Relaxed structures: P-3m1 SrMg2Bi2(10-11) on Pmn21 Te2SO7(010)

2 cells of SrMg2Bi2(10-11) on 2 of Te2SO7(010), with [1-210] along [001]; the film is strained by −1.5% and −4.1% in the plane and +1.4% along its normal. The learned potential PET-MAD placed the film on the substrate, for up to three pairs of terminations. DFT then relaxed up to 6 Å on each side of the interface, with the rest of the substrate held and the rest of the film rigid, and the same atoms of each slab alone.

The interface (24 Bi, 24 Mg, 84 O, 12 S, 12 Sr and 24 Te atoms), relaxed in r2SCAN+rVV10:
180
Lattice="4.5979 0 0 0 17.6484 0 0 0 60.48" pbc="T T F"
O 0.319 4.415 7.504
O 0.319 13.239 7.504
S 4.328 4.416 8.791
S 4.328 13.24 8.791
O 3.463 3.195 9.006
O 3.466 5.638 9.008
O 3.463 12.019 9.006
O 3.466 14.462 9.008
O 0.731 4.413 9.922
O 0.731 13.238 9.922
Te 2.303 2.673 10.775
Te 2.296 6.148 10.783
Te 2.303 11.497 10.775
Te 2.296 14.972 10.783
O 3.974 1.97 11.39
O 2.817 4.411 11.444
O 3.965 6.855 11.397
O 3.974 10.794 11.39
O 2.817 13.235 11.444
O 3.965 15.68 11.397
O 1.686 2.403 12.698
O 1.678 6.41 12.704
O 0.513 8.822 12.734
O 1.686 11.227 12.698
O 1.678 15.234 12.704
O 0.513 17.646 12.734
Te 4.594 1.777 13.304
Te 4.589 7.047 13.31
Te 4.594 10.601 13.304
Te 4.589 15.871 13.31
O 0.136 4.412 14.301
O 0.136 13.236 14.301
O 3.021 0 14.431
O 3.021 8.824 14.431
O 1.102 1.22 15.222
O 1.102 7.604 15.222
O 1.102 10.044 15.222
O 1.102 16.428 15.222
S 1.938 0 15.427
S 1.938 8.824 15.427
S 4.237 4.412 15.672
S 4.237 13.236 15.672
O 3.401 3.192 15.877
O 3.401 5.632 15.877
O 3.401 12.016 15.877
O 3.401 14.456 15.877
O 0.722 4.412 16.668
O 0.722 13.236 16.668
O 2.435 0 16.797
O 2.435 8.824 16.797
Te 2.282 2.643 17.775
Te 2.282 6.181 17.775
Te 2.282 11.467 17.775
Te 2.282 15.005 17.775
O 4.002 2.091 18.36
O 2.716 4.412 18.384
O 4.002 6.733 18.36
O 4.002 10.915 18.36
O 2.716 13.236 18.384
O 4.002 15.557 18.36
O 0.418 0 19.645
O 0.418 8.824 19.645
O 1.703 2.321 19.669
O 1.703 6.503 19.669
O 1.703 11.145 19.669
O 1.703 15.327 19.669
Te 4.58 1.769 20.254
Te 4.58 7.055 20.254
Te 4.58 10.593 20.254
Te 4.58 15.879 20.254
O 0.136 4.412 21.232
O 0.136 13.236 21.232
O 3.021 0 21.362
O 3.021 8.824 21.362
O 1.102 1.22 22.152
O 1.102 7.604 22.152
O 1.102 10.044 22.152
O 1.102 16.428 22.152
S 1.938 0 22.357
S 1.938 8.824 22.357
S 4.237 4.412 22.603
S 4.237 13.236 22.603
O 3.401 3.192 22.808
O 3.401 5.632 22.808
O 3.401 12.016 22.808
O 3.401 14.456 22.808
O 0.722 4.412 23.599
O 0.722 13.236 23.599
O 2.442 8.824 23.731
O 2.435 17.645 23.733
Te 2.263 2.639 24.687
Te 2.315 6.181 24.741
Te 2.309 11.47 24.728
Te 2.273 15.011 24.694
O 3.971 2.045 25.271
O 2.775 4.4 25.298
O 4.022 10.88 25.337
O 2.78 13.249 25.291
O 3.981 15.6 25.284
O 4.03 6.767 25.356
O 0.399 0.005 26.578
O 1.657 2.394 26.604
O 0.574 8.833 26.594
O 1.73 11.284 26.644
O 1.672 15.264 26.615
O 1.74 6.383 26.664
Te 4.539 1.788 27.185
Te 0.059 7.078 27.235
Te 0.048 10.599 27.224
Te 4.554 15.873 27.194
O 3.064 8.848 28.057
O 2.964 0.005 28.307
O 1.011 1.24 29.023
O 1.016 16.434 29.048
O 1.277 7.633 29.124
O 1.255 10.069 29.09
S 2.116 8.858 29.22
S 1.847 0.015 29.268
O 2.864 8.879 30.458
O 2.291 0.038 30.645
Mg 3.514 9.378 32.329
Mg 1.515 0.564 32.458
Bi 3.79 2.146 33.138
Bi 1.254 10.955 33.092
Sr 1.433 4.523 33.583
Sr 3.621 13.34 33.57
Bi 3.697 6.883 33.731
Bi 1.357 15.685 33.78
Mg 1.373 8.382 34.608
Mg 3.685 17.192 34.634
Mg 3.717 2.546 36.039
Mg 1.337 11.36 36.016
Bi 1.408 4.068 36.945
Bi 3.647 12.882 36.934
Sr 3.689 6.476 37.178
Sr 1.366 15.291 37.196
Bi 3.677 0.021 37.54
Bi 1.378 8.845 37.54
Mg 1.377 1.539 38.361
Mg 3.676 10.363 38.361
Mg 1.38 4.476 39.847
Mg 3.679 13.3 39.847
Bi 3.678 5.994 40.667
Bi 1.379 14.818 40.667
Sr 1.379 8.367 40.969
Sr 3.677 17.192 40.969
Bi 1.378 1.917 41.272
Bi 3.677 10.741 41.272
Mg 3.676 3.435 42.094
Mg 1.377 12.259 42.094
Mg 3.679 6.372 43.58
Mg 1.38 15.196 43.58
Bi 1.379 7.89 44.4
Bi 3.678 16.714 44.4
Sr 1.379 1.439 44.701
Sr 3.677 10.263 44.701
Bi 3.677 3.813 45.005
Bi 1.378 12.637 45.005
Mg 1.377 5.331 45.826
Mg 3.676 14.155 45.826
Mg 1.38 8.268 47.312
Mg 3.679 17.092 47.312
Bi 1.379 0.962 48.132
Bi 3.678 9.786 48.132
Sr 3.677 3.335 48.434
Sr 1.379 12.16 48.434
Bi 1.379 5.737 48.747
Bi 3.678 14.561 48.747
Mg 3.679 7.273 49.631
Mg 1.38 16.097 49.631
Mg 1.383 1.453 51.023
Mg 3.682 10.277 51.023
Bi 3.681 2.917 51.94
Bi 1.382 11.742 51.94
Sr 1.384 5.251 52.117
Sr 3.683 14.075 52.117
Bi 3.682 7.626 52.587
Bi 1.383 16.45 52.587
Mg 3.681 0.337 52.972
Mg 1.382 9.161 52.972

The strained slab of P-3m1 SrMg2Bi2(10-11) alone (24 Bi, 24 Mg and 12 Sr atoms), relaxed in r2SCAN+rVV10:
60
Lattice="4.5979 0 0 0 17.6484 0 0 0 33.6" pbc="T T F"
Mg 1.375 0.703 6.671
Mg 3.674 9.527 6.671
Bi 3.674 2.237 7.056
Bi 1.375 11.062 7.056
Sr 1.375 4.598 7.565
Sr 3.674 13.422 7.565
Bi 3.674 6.935 7.683
Bi 1.375 15.759 7.683
Mg 1.375 8.401 8.627
Mg 3.674 17.225 8.627
Mg 3.676 2.581 10.028
Mg 1.378 11.405 10.028
Bi 1.378 4.104 10.897
Bi 3.677 12.929 10.897
Sr 3.677 6.508 11.18
Sr 1.378 15.332 11.18
Bi 3.677 0.058 11.513
Bi 1.378 8.882 11.513
Mg 1.378 1.577 12.335
Mg 3.676 10.401 12.335
Mg 1.38 4.513 13.821
Mg 3.679 13.337 13.821
Bi 3.679 6.031 14.64
Bi 1.38 14.855 14.64
Sr 1.379 8.405 14.942
Sr 3.678 17.229 14.942
Bi 1.378 1.954 15.246
Bi 3.677 10.778 15.246
Mg 3.676 3.473 16.067
Mg 1.378 12.297 16.067
Mg 3.679 6.409 17.553
Mg 1.38 15.233 17.553
Bi 1.38 7.927 18.373
Bi 3.679 16.751 18.373
Sr 1.379 1.477 18.675
Sr 3.678 10.301 18.675
Bi 3.677 3.85 18.979
Bi 1.378 12.675 18.979
Mg 1.378 5.369 19.8
Mg 3.676 14.193 19.8
Mg 1.38 8.305 21.286
Mg 3.679 17.129 21.286
Bi 1.38 0.999 22.106
Bi 3.679 9.823 22.106
Sr 3.678 3.373 22.408
Sr 1.379 12.197 22.408
Bi 1.379 5.775 22.721
Bi 3.678 14.599 22.721
Mg 3.679 7.31 23.605
Mg 1.381 16.134 23.605
Mg 1.384 1.49 24.997
Mg 3.683 10.315 24.997
Bi 3.682 2.955 25.913
Bi 1.383 11.779 25.913
Sr 1.384 5.289 26.09
Sr 3.683 14.113 26.09
Bi 3.683 7.663 26.561
Bi 1.384 16.487 26.561
Mg 3.681 0.375 26.945
Mg 1.382 9.199 26.945
